Relaxed structures: amorphous SiO2/HfO2 with an oxide layer of 75% Sc and 25% Hg

Each slab has the added oxide between SiO2 below and HfO2 above. Learned potentials melted, quenched and relaxed it. DFT then relaxed only its middle, for up to 12 steps.

A slab (Hf24Hg2O107Sc6Si24), relaxed in r2SCAN:
163
Lattice="10.5 0 0 0 10.5 0 0 0 29" pbc="T T F"
O 7.376 3.233 5.188
O 6.539 0.26 5.597
Si 7.037 1.801 5.974
O 9.09 5.178 6.089
O 6.461 5.6 6.143
Si 7.638 4.477 6.229
O 8.537 1.467 6.501
O 4.227 7.091 6.602
O 10.352 9.984 6.558
O 5.668 2.308 6.713
O 6.605 8.215 6.661
O 0.634 2.072 6.782
O 10.481 7.232 6.817
Si 6.073 9.755 6.813
Si 5.798 6.813 6.972
O 4.453 9.65 6.95
Si 9.944 0.983 7.088
O 2.06 8.692 7.084
O 3.15 3.108 7.179
O 0.946 4.693 7.19
Si 10.15 5.696 7.214
Si 0.469 8.68 7.334
Si 3.575 8.362 7.42
Si 1.544 3.213 7.519
O 7.687 3.846 7.727
Si 4.573 2.698 7.839
O 6.627 10.364 8.229
O 5.784 6.479 8.579
O 9.738 0.863 8.689
O 9.519 5.755 8.707
O 4.537 1.378 8.795
O 5.279 3.87 8.754
O 0.088 8.867 8.916
O 3.736 7.984 9.009
O 1.504 2.949 9.107
Si 6.876 3.673 9.112
Si 5.978 0.838 9.361
O 6.993 2.124 9.492
Hg 2.414 6.655 9.663
Si 10.445 10.3 9.68
O 1.377 0.443 10.071
Si 6.223 6.252 10.116
O 7.043 4.84 10.213
Si 10.064 5.289 10.181
O 1.161 5.28 10.324
Si 1.527 2.04 10.463
O 9.374 3.849 10.485
O 6.138 0.22 10.843
O 7.208 7.289 10.929
O 4.838 6.133 10.975
O 9.495 10.073 10.955
O 2.945 2.358 11.136
O 9.53 6.236 11.359
O 0.34 2.226 11.591
O 8.102 1.956 11.831
Si 9.4 2.956 11.85
Si 6.912 0.884 12.11
Si 8.34 6.987 12.088
Si 4.592 6.515 12.527
Si 9.219 9.804 12.502
O 2.985 6.618 12.838
O 9.132 8.237 12.77
Hg 3.227 2.629 13.05
O 5.315 7.873 12.989
O 7.716 10.244 12.976
O 5.757 1.397 13.093
O 9.307 3.732 13.267
O 7.732 6.287 13.435
O 10.258 0.051 13.456
O 5.103 5.324 13.542
Si 2.728 6.486 14.443
O 1.129 2.134 14.604
Sc 8.239 4.704 14.629
Sc 6.213 7.294 14.614
Si 0.461 0.698 14.781
O 1.453 7.389 14.787
O 6.592 3.475 14.895
O 2.529 4.923 14.893
Hf 5.672 1.835 14.99
O 3.896 2.762 15.014
O 1.472 9.975 15.246
O 4.05 6.793 15.37
Hf 4.803 4.669 15.473
Sc 0.987 3.882 15.687
O 9.878 5.075 15.849
O 6.558 5.723 15.848
Si 1.012 8.535 15.836
O 9.804 0.817 15.913
Sc 8.301 9.745 15.921
O 6.823 0.631 15.99
O 9.925 8.29 16.137
O 7.119 8.193 16.202
O 5.194 2.72 17.238
O 1.667 8.109 17.28
O 1.16 2.788 17.4
O 4.662 5.271 17.516
Hf 10.148 6.44 17.547
O 1.417 5.416 17.553
O 8.347 2.612 17.672
Hf 6.417 6.643 17.732
O 4.781 7.837 17.75
O 4.794 0.211 17.771
O 1.338 0.257 17.811
O 8.401 10.467 17.805
O 8.321 5.719 17.879
Sc 3.083 1.322 17.971
Hf 6.63 1.374 18.012
Hf 10.093 1.422 17.993
Sc 3.133 6.717 18.019
O 10.063 8.081 18.914
Hf 4.86 3.972 19.122
Hf 1.37 4.059 19.148
O 6.808 8.101 19.145
O 3.117 2.859 19.224
Hf 8.346 4.048 19.159
Hf 1.379 9.286 19.168
Hf 4.816 9.265 19.17
Hf 8.426 9.187 19.326
O 10.126 2.889 19.439
O 6.573 2.868 19.456
O 6.436 5.403 19.522
O 10.191 5.403 19.507
O 3.009 8.131 19.473
O 3.097 5.364 19.632
O 3.085 0.122 19.652
O 6.6 0.112 19.659
O 10.1 0.121 19.68
O 1.346 4.242 21.294
O 4.84 4.242 21.293
O 8.343 4.247 21.288
O 1.34 9.493 21.291
O 4.849 9.494 21.289
O 8.339 9.495 21.291
O 1.342 1.518 21.491
O 4.845 1.518 21.484
O 8.343 1.523 21.475
O 1.345 6.767 21.486
O 4.843 6.77 21.482
O 8.342 6.77 21.484
Hf 3.092 0.405 21.774
Hf 6.595 0.402 21.773
Hf 10.09 0.405 21.774
Hf 3.093 5.653 21.778
Hf 6.592 5.654 21.773
Hf 10.092 5.656 21.774
Hf 1.343 2.991 22.878
Hf 4.844 2.987 22.875
Hf 8.342 2.989 22.87
Hf 1.343 8.239 22.874
Hf 4.844 8.239 22.873
Hf 8.342 8.239 22.875
O 6.591 4.28 23.244
O 10.091 4.283 23.245
O 3.093 9.532 23.243
O 6.592 9.531 23.249
O 10.088 9.532 23.246
O 3.094 1.84 23.301
O 6.597 1.838 23.298
O 10.088 1.841 23.301
O 3.092 4.281 23.252
O 3.094 7.091 23.302
O 6.591 7.089 23.301
O 10.092 7.091 23.3

A slab (Hf24Hg2O107Sc6Si24), relaxed in r2SCAN:
163
Lattice="10.5 0 0 0 10.5 0 0 0 29" pbc="T T F"
O 6.931 1.698 5.254
O 6.355 4.455 5.484
O 7.755 9.486 5.478
O 8.863 3.273 5.603
O 6.727 7.056 5.753
O 9.401 7.14 5.841
Si 7.271 3.165 5.898
Si 6.895 0.259 6.056
O 0.881 2.665 6.091
Si 8.002 7.991 6.14
O 5.298 10.439 6.058
O 4.234 6.1 6.168
Si 5.842 5.8 6.299
O 1.516 6.285 6.307
O 3.029 1.208 6.676
Si 10.006 3.238 6.74
O 3.01 3.944 6.698
Si 10.464 6.344 6.847
Si 2.876 5.554 6.892
Si 2.219 2.569 7.01
O 10.113 4.796 7.186
Si 4.367 0.51 7.261
O 7.133 3.147 7.511
O 7.339 0.576 7.614
O 8.03 8.326 7.725
O 6.109 5.636 7.886
O 9.803 2.257 8.059
O 5.075 1.674 8.164
O 4.183 9.731 8.223
O 10.271 7.116 8.271
Si 6.678 1.872 8.381
O 2.779 5.827 8.492
O 1.797 2.549 8.59
Si 8.895 7.682 8.929
Si 0.354 2.821 9.24
Si 6.271 6.476 9.31
O 5.595 7.993 9.444
O 7.876 6.605 9.589
O 0.747 4.343 9.749
Si 4.444 9.198 9.721
O 7.274 1.779 9.843
Si 2.194 5.139 9.945
O 9.373 8.74 10.025
O 10.316 1.935 10.431
O 5.748 5.44 10.444
O 4.328 0.196 10.544
O 3.447 4.23 10.537
O 3.453 8.377 10.726
Si 4.916 4.31 11.249
O 1.794 6.088 11.208
O 1.83 0.639 11.345
Si 6.853 1.722 11.392
O 5.646 2.839 11.389
Si 9.507 8.805 11.631
Si 0.318 1.061 11.658
Si 3.383 0.69 11.833
O 6.511 0.209 11.891
O 9.875 10.326 11.982
O 0.208 7.881 12.16
O 8.108 2.15 12.256
Si 3.85 8.498 12.325
O 8.047 8.501 12.254
O 5.459 8.278 12.451
Si 1.405 6.867 12.592
O 3.471 2.062 12.711
Si 6.723 9.317 12.742
O 4.902 4.759 12.83
O 3.564 9.983 12.907
O 0.147 2.043 12.955
O 2.839 7.519 13.092
Si 9.094 2.553 13.465
O 9.099 4.138 13.473
Hg 6.601 5.622 13.782
O 0.938 6.225 13.998
Hf 4.559 3.064 14.29
O 6.796 9.628 14.282
Sc 1.682 2.036 14.448
O 6.408 3.023 14.741
O 8.793 1.754 14.832
Sc 9.914 5.162 14.929
O 8.033 6.376 14.982
O 1.203 0.363 15.133
O 3.519 1.723 15.377
O 0.617 3.383 15.359
O 3.875 4.52 15.382
O 4.436 9.414 16.028
Sc 1.706 7.079 16.14
Hf 6.409 9.632 16.212
Hf 7.595 2.495 16.298
Hf 2.897 0.004 16.515
O 8.675 4.239 16.484
O 0.558 5.596 16.622
O 8.587 9.626 16.615
Sc 10.375 0.143 16.687
O 1.489 8.983 16.727
O 6.467 0.944 16.84
Sc 7.665 5.88 16.941
O 5.712 6.256 17.248
Hf 4.186 4.877 17.304
Hf 0.499 3.582 17.384
O 1.489 1.483 17.495
O 9.38 1.979 17.542
O 2.966 6.488 17.541
O 5.926 3.541 17.573
O 9.037 7.06 17.856
O 6.511 8.563 17.983
O 2.507 3.746 18.14
O 3.623 0.389 18.459
Hf 8.53 8.976 18.525
O 10.132 10.174 18.754
O 10.187 4.458 18.986
Hf 2.559 1.965 19.23
O 7.366 5.368 19.208
Hg 5.588 0.285 19.323
Hf 5.939 6.993 19.262
O 4.623 5.278 19.395
O 7.694 0.069 19.507
Hf 9.317 1.38 19.521
Hf 6.098 3.766 19.536
Hf 9.491 6.12 19.585
Sc 2.653 6.64 19.56
O 0.72 7.216 19.9
O 0.701 2.206 19.99
O 4.377 2.612 19.993
O 7.732 2.667 20.007
O 4.222 7.818 19.978
O 7.813 7.707 20.06
O 2.496 1.178 21.655
O 5.999 1.179 21.655
O 9.494 1.173 21.652
O 2.491 6.427 21.653
O 5.997 6.429 21.65
O 9.5 6.422 21.651
O 2.497 3.704 21.844
O 5.996 3.705 21.841
O 9.496 3.699 21.847
O 9.498 8.95 21.844
O 2.497 8.954 21.845
O 5.996 8.955 21.842
Hf 0.747 2.585 22.136
Hf 4.246 2.588 22.136
Hf 7.745 2.585 22.137
Hf 0.746 7.833 22.137
Hf 4.245 7.839 22.134
Hf 7.745 7.837 22.132
Hf 2.496 5.171 23.235
Hf 5.997 5.172 23.232
Hf 9.496 5.17 23.235
Hf 2.497 10.421 23.237
Hf 5.997 10.422 23.235
Hf 9.496 10.419 23.235
O 0.744 1.21 23.607
O 4.247 1.213 23.607
O 7.747 1.212 23.611
O 0.744 6.461 23.612
O 4.245 6.463 23.603
O 7.746 6.464 23.603
O 0.748 4.02 23.662
O 4.247 4.022 23.662
O 7.743 4.023 23.662
O 0.747 9.27 23.663
O 4.247 9.271 23.663
O 7.745 9.271 23.659

A slab (Hf24Hg2O107Sc6Si24), relaxed in r2SCAN:
163
Lattice="10.5 0 0 0 10.5 0 0 0 29" pbc="T T F"
O 0.493 5.216 5.24
O 2.573 7.153 5.428
O 10.473 7.84 5.683
O 10.097 2.412 5.843
Si 1.056 6.641 5.865
O 5.292 7.533 5.947
O 3.752 9.564 5.98
O 7.954 8.522 6.093
Si 0.107 3.94 6.232
O 7.368 5.939 6.308
Si 3.743 7.962 6.28
O 5.491 1.182 6.446
Si 6.806 7.455 6.563
Si 9.496 8.738 6.635
O 10.063 10.273 6.57
O 2.925 1.389 6.719
Si 4.159 0.345 6.872
O 1.523 3.655 6.936
O 8.011 1.134 6.98
Si 9.605 1.288 6.952
O 6.892 3.44 7.1
O 9.396 4.462 7.17
Si 7.82 4.749 7.333
Si 6.64 1.864 7.377
O 1.114 6.364 7.457
Si 2.595 2.684 7.609
O 3.295 7.754 7.844
O 3.906 3.559 7.929
O 6.683 7.696 8.175
O 9.544 8.254 8.196
O 10.08 1.79 8.446
O 5.128 5.672 8.397
O 4.412 10.347 8.408
Si 2.109 6.927 8.589
O 6.284 1.548 8.943
O 7.615 5.301 8.851
O 2.072 2.208 9.046
Si 4.027 4.717 9.049
Si 6.416 6.373 9.059
O 2.728 5.635 9.324
O 0.775 10.272 9.33
Si 0.024 8.825 9.431
Si 0.737 1.392 9.506
Si 5.34 0.376 9.625
O 1.254 7.788 9.624
O 4.455 4.047 10.443
O 6.139 9.64 10.364
O 6.118 6.919 10.557
O 4.339 0.945 10.757
O 9.691 8.849 10.811
O 0.469 1.888 11.019
Si 5.661 8.348 11.251
O 2.021 4.034 11.464
O 9.762 4.091 11.612
O 4.102 8.363 11.592
Si 3.609 4.016 11.834
Si 0.651 3.261 11.904
O 9.174 6.593 11.938
Si 9.962 8 12.181
Si 4.073 1.053 12.34
Si 8.881 5.123 12.503
O 3.967 2.645 12.644
O 7.259 4.86 12.744
O 4.142 5.228 12.736
O 0.991 7.851 12.653
O 6.436 8.129 12.717
O 2.611 0.37 12.801
Sc 2.82 8.453 13.112
O 5.219 0.315 13.217
Sc 5.661 6.184 13.396
O 9.156 8.761 13.38
O 0.815 3.063 13.483
O 9.317 4.93 14.063
Hf 7.366 9.365 14.105
O 7.692 0.76 14.31
Si 2.161 0.507 14.438
O 4.203 7.446 14.375
Sc 7.534 4.031 14.706
O 2.384 9.459 14.841
O 0.625 0.836 14.893
Sc 5.476 0.926 15.108
O 3.393 1.424 15.05
O 5.839 2.931 15.082
Sc 0.236 3.876 15.153
Hg 9.979 7.558 15.277
O 6.663 5.7 15.388
O 8.985 2.822 15.621
O 3.781 5.264 15.614
Hf 9.258 0.837 15.702
O 0.557 5.811 15.697
O 6.04 9.557 15.673
O 8.621 9.232 15.828
Hf 4.018 3.342 15.942
Si 3.917 6.865 15.86
O 2.015 3.21 16.317
O 2.512 7.286 16.589
O 5.066 7.324 16.942
O 4.931 1.588 17.191
O 7.644 0.776 17.311
Hg 2.318 9.2 17.283
O 10.3 0.989 17.496
O 5.145 4.153 17.499
Hf 6.429 5.931 17.505
Hf 1.067 6.025 17.646
Hf 6.752 9.321 17.579
O 0.159 4.095 17.691
O 0.171 7.825 17.686
O 7.808 4.446 17.846
Sc 6.701 2.604 17.937
O 7.691 7.451 17.935
Hf 1.349 2.29 17.968
O 2.426 0.485 18.189
O 2.623 5.556 18.745
O 5.368 9.846 18.943
Hf 4.211 0.993 19.018
O 2.955 2.742 19.069
Hf 9.192 0.7 19.168
Hf 9.309 4.079 19.163
Hf 4.119 4.457 19.247
Hf 9.394 7.981 19.165
O 8.06 9.556 19.187
O 8.129 2.415 19.363
O 5.637 5.805 19.496
O 10.227 6 19.469
O 0.154 2.471 19.649
O 5.465 2.545 19.619
O 0.044 9.595 19.671
O 4.227 0.778 21.266
O 9.478 0.775 21.262
O 4.228 4.282 21.268
O 9.479 4.276 21.258
O 4.227 7.778 21.269
O 9.476 7.775 21.259
O 1.507 0.774 21.466
O 6.757 0.774 21.452
O 1.509 4.273 21.462
O 6.758 4.274 21.453
O 1.508 7.776 21.464
O 6.754 7.772 21.46
Hf 0.395 2.524 21.747
Hf 5.643 2.524 21.744
Hf 0.395 6.024 21.744
Hf 0.394 9.523 21.747
Hf 5.642 9.524 21.746
Hf 5.64 6.022 21.751
Hf 8.228 0.772 22.844
Hf 8.23 4.271 22.843
Hf 8.231 7.771 22.845
Hf 2.982 0.774 22.854
Hf 2.98 4.274 22.855
Hf 2.98 7.774 22.856
O 4.278 2.527 23.22
O 9.526 2.527 23.218
O 4.277 6.025 23.23
O 9.526 6.021 23.215
O 4.279 9.527 23.224
O 9.527 9.52 23.218
O 1.835 2.524 23.279
O 7.084 2.522 23.267
O 1.834 6.025 23.275
O 7.085 6.02 23.273
O 1.836 9.525 23.278
O 7.086 9.525 23.268

A slab (Hf24Hg2O107Sc6Si24), relaxed in r2SCAN:
163
Lattice="10.5 0 0 0 10.5 0 0 0 29" pbc="T T F"
O 7.506 3.908 5.2
O 5.923 6.235 5.39
O 10.264 2.8 5.477
Si 8.931 3.667 5.986
O 4.933 3.802 6.033
Si 6.281 4.722 5.961
O 3.517 6.931 6.019
O 5.306 8.948 6.032
O 1.143 0.468 6.107
O 2.437 2.69 6.114
O 4.754 1.205 6.325
O 9.44 5.187 6.296
Si 5.055 7.336 6.255
Si 0.943 2.064 6.393
O 1.452 8.335 6.514
Si 3.985 2.627 6.662
O 1.377 5.684 6.838
Si 2.263 7.018 7.022
Si 4.836 10.209 6.99
Si 1.723 9.815 7.092
O 8.547 2.899 7.369
O 3.308 9.922 7.418
O 6.855 5.044 7.45
Si 10.419 5.594 7.517
O 5.298 7.05 7.843
O 0.447 2.175 7.962
O 3.798 2.827 8.267
O 10.167 6.987 8.294
O 5.816 10.239 8.296
Si 6.586 6.3 8.435
Si 9.658 3 8.547
O 7.691 7.498 8.5
O 1.031 9.946 8.514
O 2.628 7.058 8.602
O 10.247 4.505 8.7
Si 9.058 7.617 9.335
O 9.371 9.17 9.53
Si 3.669 2.424 9.807
Si 5.771 0.168 9.869
O 6.364 5.717 9.939
Si 0.395 9.516 9.89
O 9.34 2.409 9.99
O 4.97 1.542 10.144
Si 2.257 7.11 10.147
O 2.335 1.619 10.224
O 7.227 0.412 10.51
O 1.517 5.74 10.543
O 1.231 8.283 10.503
O 3.652 3.773 10.673
O 4.926 9.545 10.681
O 8.995 7.042 10.848
O 0.429 0.108 11.027
O 3.611 7.301 10.999
Si 9.722 2.705 11.546
Si 1.578 1.088 11.569
O 10.132 4.262 11.615
Si 6.32 5.927 11.556
Si 4.678 8.302 11.676
Si 0.924 5.206 11.942
O 6.108 7.531 11.883
Si 7.646 0.665 12.077
Si 3.795 4.185 12.222
O 5.015 5.256 12.211
O 8.429 2.105 12.305
O 0.597 2.183 12.257
O 7.71 5.467 12.271
Si 8.973 6.561 12.421
O 8.541 9.945 12.617
O 2.586 0.567 12.66
O 2.292 4.729 12.743
O 0.069 6.309 12.768
O 6.302 0.607 12.987
O 4.152 8.794 13.123
O 4.285 3.008 13.194
Sc 4.366 0.392 13.422
O 8.516 7.319 13.794
Sc 7.571 9.132 14.101
O 5.612 9.223 14.857
Sc 4.971 3.498 15.033
O 5.545 5.439 14.974
O 4.293 1.306 15.183
O 7.861 0.048 15.475
Hg 1.745 1.958 15.543
Hf 5.204 7.224 15.54
O 0.053 5.576 15.616
Hg 9.552 1.288 15.915
O 3.091 3.849 15.862
O 3.224 7.143 15.941
O 6.647 2.706 15.976
Sc 8.678 6.121 15.954
Sc 5.944 0.727 16.075
O 7.209 7.658 16.052
Hf 1.891 5.594 16.175
O 8.184 4.804 17.469
O 5.2 7.315 17.639
O 1.408 7.033 17.709
O 9.065 7.139 17.691
O 5.676 9.908 17.655
O 1.942 1.81 17.818
O 5.093 1.918 17.765
O 5.166 4.472 17.891
O 1.89 4.569 17.888
Sc 3.242 8.172 17.924
O 1.689 9.55 17.858
O 8.748 1.996 17.97
Hf 6.971 3.201 17.963
Hf 7.087 8.408 17.976
O 8.786 9.637 17.967
Hf 3.466 3.213 18.233
Hf 10.492 8.486 18.361
Hf 1.97 0.454 19.317
Hf 5.246 0.587 19.343
Hf 8.738 5.729 19.3
Hf 5.216 5.89 19.311
Hf 8.547 0.584 19.385
Hf 1.597 5.815 19.437
O 3.403 6.931 19.437
O 7.02 7.008 19.413
O 6.881 1.793 19.571
O 3.521 1.773 19.728
O 3.565 9.705 19.676
O 7.046 4.498 19.783
O 10.407 4.6 19.808
O 10.473 7.207 19.841
O 6.982 9.742 19.823
O 0.017 10.141 19.778
O 3.475 4.472 19.861
O 1.738 0.435 21.49
O 5.238 0.439 21.49
O 8.739 0.434 21.491
O 1.736 5.682 21.474
O 5.234 5.686 21.473
O 8.74 5.683 21.477
O 1.737 3.153 21.675
O 5.239 3.158 21.677
O 8.741 3.153 21.673
O 1.737 8.408 21.681
O 5.239 8.411 21.685
O 8.737 8.407 21.681
Hf 3.487 4.269 21.955
Hf 6.991 4.269 21.953
Hf 10.49 4.27 21.956
Hf 3.488 9.522 21.972
Hf 6.989 9.523 21.974
Hf 10.488 9.522 21.973
Hf 1.738 1.685 23.072
Hf 5.239 1.687 23.072
Hf 8.74 1.687 23.072
Hf 1.736 6.928 23.063
Hf 5.237 6.929 23.063
Hf 8.737 6.931 23.064
O 3.489 0.387 23.448
O 6.989 0.39 23.449
O 10.491 0.388 23.449
O 3.486 5.632 23.431
O 6.986 5.635 23.427
O 10.491 5.633 23.433
O 3.487 2.83 23.488
O 6.991 2.832 23.487
O 10.488 2.832 23.491
O 3.486 8.073 23.492
O 6.988 8.075 23.496
O 10.486 8.075 23.494

A slab (Hf24Hg2O107Sc6Si24), relaxed in r2SCAN:
163
Lattice="10.5 0 0 0 10.5 0 0 0 29" pbc="T T F"
O 0.204 5.249 5.348
O 2.096 7.242 5.481
O 9.776 2.42 5.603
O 7.091 1.838 5.748
O 10 7.893 5.703
O 7.37 8.236 5.686
O 4.869 7.239 5.817
O 8.949 10.359 5.812
Si 0.604 6.722 5.968
Si 8.625 1.405 6.234
Si 10.411 3.842 6.185
Si 3.409 7.758 6.326
Si 8.78 8.806 6.285
O 4.255 3.054 6.353
O 3.461 9.398 6.35
Si 6.324 7.329 6.539
Si 5.748 2.313 6.636
O 7.015 5.874 6.728
O 1.421 3.504 6.768
O 9.135 4.276 7.097
O 5.224 0.851 7.157
O 2.651 1.291 7.344
Si 2.862 2.906 7.274
Si 3.783 0.12 7.381
O 6.499 3.457 7.508
Si 7.624 4.631 7.552
O 0.657 6.54 7.586
O 3.221 7.095 7.804
O 8.755 1.414 7.878
O 8.639 8.682 7.933
O 6.136 8.044 8.002
Si 1.826 6.92 8.627
O 3.176 3.6 8.733
O 3.758 9.966 8.842
Si 7.291 8.768 8.892
O 7.843 4.937 9.116
O 7.026 10.352 9.14
Si 8.137 1.033 9.317
O 1.687 8.334 9.41
O 1.871 5.714 9.656
O 7.552 2.428 9.882
Si 2.86 9.293 10.023
Si 2.797 4.462 10.064
O 7.692 7.901 10.157
Si 8.26 3.845 10.273
O 9.187 0.503 10.43
O 9.864 3.823 10.362
O 4.04 5.106 10.835
O 2.079 10.394 10.915
O 3.839 8.467 11.013
O 1.865 3.642 11.106
Hg 5.781 4.568 11.465
Si 0.38 4.015 11.629
O 7.701 4.11 11.805
Si 7.635 7.947 11.756
Si 9.041 0.227 12.032
O 6.098 7.878 12.133
O 0.237 5.529 12.258
O 8.31 9.297 12.298
O 8.386 6.68 12.355
Si 4.625 8.479 12.434
Si 1.612 10.424 12.462
O 0.03 0.131 12.61
O 10.487 2.979 12.781
O 8.14 1.253 12.87
O 2.359 1.167 13.232
O 4.739 9.916 13.161
Si 9.625 6.189 13.266
O 2.063 9.203 13.408
O 4.088 7.385 13.514
Sc 8.588 2.982 13.835
O 10.168 7.435 14.139
O 9.111 5.052 14.316
Sc 1.285 2.486 14.386
Hg 6.784 10.289 14.358
Hf 3.333 0.117 14.775
Sc 1.633 7.716 14.888
O 1.97 4.215 14.995
Si 4.488 7.586 15.114
O 4.984 1.005 15.189
O 7.28 2.739 15.256
O 10.046 2.7 15.304
O 4.506 3.649 15.406
O 5.961 8.08 15.441
O 3.702 6.232 15.589
O 3.433 8.757 15.617
Si 3.329 4.64 15.82
O 2.176 1.409 15.945
O 0.76 9.007 16.013
O 8.051 9.596 16.035
Hf 10.135 4.533 16.109
Sc 9.468 8.127 16.117
O 0.821 6.178 16.19
Hf 5.799 2.461 16.388
O 3.038 4.622 17.417
O 8.649 4.671 17.368
O 8.032 7.424 17.501
Hf 6.68 9.059 17.472
O 5.74 0.545 17.66
O 0.033 0.524 17.811
O 0.565 3.862 17.832
O 5.767 4.004 17.78
O 5.532 7.396 17.862
Hf 1.528 1.892 17.964
O 10.487 7.582 17.976
Sc 6.91 5.731 18.108
Sc 1.22 9.271 18.055
Hf 1.582 5.991 18.268
O 2.603 7.76 18.298
O 2.646 0.131 18.47
O 3.193 2.44 18.922
O 8.066 9.462 19.032
O 8.357 2.34 19.124
Hf 4.456 0.685 19.28
Hf 9.427 4.012 19.275
Hf 4.35 4.056 19.277
Hf 9.312 0.637 19.389
Hf 4.263 7.385 19.385
Hf 9.154 7.623 19.395
O 3.046 5.667 19.646
O 8.235 5.77 19.616
O 5.183 9.275 19.724
O 0.359 2.209 19.791
O 0.278 5.748 19.784
O 5.566 5.762 19.803
O 5.463 2.327 19.896
O 0.114 9.297 19.853
O 4.317 0.533 21.461
O 9.568 0.534 21.46
O 4.317 4.034 21.463
O 9.568 4.032 21.457
O 4.317 7.532 21.459
O 9.566 7.539 21.459
O 1.596 0.537 21.654
O 6.846 0.531 21.66
O 1.596 4.036 21.656
O 6.844 4.03 21.656
O 1.595 7.538 21.651
O 6.845 7.534 21.658
Hf 0.481 2.287 21.942
Hf 5.73 2.28 21.946
Hf 0.481 5.788 21.94
Hf 5.731 5.782 21.945
Hf 0.478 9.288 21.94
Hf 5.731 9.283 21.945
Hf 3.065 0.534 23.046
Hf 8.318 0.532 23.048
Hf 3.067 4.035 23.047
Hf 8.318 4.032 23.043
Hf 3.065 7.536 23.043
Hf 8.317 7.535 23.046
O 4.362 2.283 23.419
O 9.613 2.286 23.416
O 4.363 5.787 23.419
O 9.614 5.787 23.413
O 4.356 9.283 23.413
O 9.609 9.288 23.415
O 1.92 2.287 23.471
O 7.171 2.283 23.473
O 1.921 5.788 23.466
O 7.173 5.782 23.468
O 1.914 9.287 23.47
O 7.166 9.284 23.478

A slab (Hf24Hg2O107Sc6Si24), relaxed in r2SCAN:
163
Lattice="10.5 0 0 0 10.5 0 0 0 29" pbc="T T F"
O 7.592 0.254 5.331
O 5.003 0.852 5.321
O 8.409 8.034 5.336
O 2.281 0.068 5.607
O 10.147 10.115 5.557
O 7.334 5.437 5.708
O 4.732 4.597 5.771
O 6.743 2.852 5.876
Si 8.635 9.6 5.858
Si 6.46 1.243 5.991
O 2.041 4.934 6.044
Si 3.574 0.929 6.119
O 3.147 2.494 6.074
O 9.927 5.965 6.141
Si 8.407 6.592 6.166
Si 6.264 4.363 6.326
Si 3.355 4.049 6.459
Si 0.918 10.482 6.505
Si 0.693 5.272 6.912
O 0.814 1.424 7.228
O 8.428 9.501 7.467
O 3.861 0.274 7.595
O 6.341 0.931 7.583
O 0.218 3.897 7.577
O 7.872 6.981 7.659
O 0.94 9.397 7.709
O 5.873 8.886 7.774
O 6.105 4.55 7.958
O 3.555 4.084 8.085
O 1.153 6.205 8.14
Si 7.405 8.448 8.163
Si 5.293 10.36 8.236
Si 0.314 2.493 8.318
O 9.287 2.164 8.711
Si 4.897 4.13 8.998
Si 0.622 9.405 9.386
Si 1.385 6.687 9.631
O 9.797 10.293 9.644
O 5.279 0.115 9.798
O 5.292 2.749 9.791
O 0.912 3.008 9.769
O 0.308 7.877 9.797
O 7.467 8.468 9.773
O 2.911 7.148 9.884
Si 9.093 1.196 10.004
O 4.733 5.212 10.112
O 7.525 1.213 10.25
Si 5.969 1.436 10.417
O 1.716 9.839 10.518
O 1.098 5.495 10.662
Si 0.314 4.119 10.868
Si 4.034 6.458 10.857
O 5.243 7.514 10.964
O 9.257 4.586 11.09
Si 6.766 7.975 11.149
O 9.764 1.717 11.367
O 7.717 6.803 11.751
O 3.888 10.093 11.794
O 5.716 1.312 12.06
O 6.561 9.296 12.106
Si 2.285 10.075 12.075
O 6.895 4.317 12.248
Si 8.178 5.269 12.154
O 3.419 5.912 12.201
O 0.881 3.527 12.292
O 1.641 1.041 12.428
Si 0.337 1.96 12.57
Si 5.279 10.21 12.582
Sc 5.706 3.116 13.216
O 2.166 9.184 13.41
Sc 2.495 4.772 13.534
O 8.911 5.442 13.62
O 3.857 3.299 13.786
O 9.987 1.912 13.898
O 5.091 10.12 14.149
Hg 7.684 0.672 14.692
O 6.596 2.479 14.841
O 3.163 5.954 14.861
Hg 8.568 8.82 14.955
O 1.515 3.524 15.105
Sc 3.348 9.504 15.112
Si 8.441 5.623 15.187
O 6.813 5.465 15.28
O 2.987 0.824 15.607
Sc 10.266 2.722 15.709
Sc 4.88 6.18 15.727
Hf 3.174 2.718 15.758
O 9.057 7.002 15.811
O 8.96 4.315 16.06
O 9.32 1.007 16.234
O 4.595 4.19 16.222
O 4.401 8.075 16.209
Sc 6.66 3.581 16.485
O 0.014 2.653 17.812
O 2.684 2.958 17.763
O 5.418 2.782 17.913
O 5.308 6.033 17.861
O 2.708 9.315 17.872
O 10.457 9.462 17.941
O 7.918 2.748 17.965
O 10.497 6.037 18.039
O 7.939 9.527 17.978
O 7.988 6 18.089
O 2.803 6.056 18.058
Hf 9.337 0.667 18.192
Hf 3.908 7.773 18.204
Hf 9.356 7.744 18.34
Hf 4.128 4.359 18.384
Hf 9.345 4.351 18.416
Hf 1.536 2.545 19.427
O 5.556 8.037 19.388
Hf 1.508 9.573 19.431
Hf 6.62 2.54 19.546
Hf 1.416 6.057 19.546
Hf 6.649 6.132 19.527
O 0.347 0.847 19.584
O 5.632 0.755 19.59
Hf 6.749 9.649 19.597
O 0.339 4.244 19.788
O 0.303 7.812 19.768
O 8.134 0.852 19.943
O 5.564 4.383 19.851
O 2.744 0.84 19.99
O 2.846 4.281 20.005
O 8.098 4.328 20.03
O 2.824 7.804 20.008
O 8.087 7.797 19.993
O 1.692 2.572 21.646
O 1.687 9.568 21.646
O 6.94 2.576 21.657
O 1.689 6.077 21.65
O 6.936 6.078 21.663
O 6.935 9.571 21.659
O 4.22 2.572 21.847
O 4.219 6.072 21.844
O 9.467 2.574 21.851
O 9.465 6.074 21.851
O 4.216 9.569 21.852
O 9.463 9.569 21.855
Hf 3.107 0.82 22.129
Hf 8.355 0.821 22.141
Hf 3.105 4.321 22.129
Hf 8.353 4.322 22.144
Hf 3.102 7.82 22.132
Hf 8.349 7.822 22.145
Hf 0.445 2.57 23.235
Hf 5.69 2.57 23.241
Hf 0.44 6.07 23.237
Hf 5.684 6.071 23.244
Hf 0.443 9.568 23.236
Hf 5.689 9.569 23.244
O 1.738 0.818 23.6
O 6.985 0.823 23.612
O 1.738 4.317 23.603
O 6.985 4.318 23.618
O 1.738 7.823 23.61
O 6.985 7.825 23.624
O 4.543 0.822 23.663
O 9.798 0.821 23.664
O 4.542 4.324 23.661
O 9.797 4.324 23.665
O 4.541 7.818 23.663
O 9.796 7.818 23.668
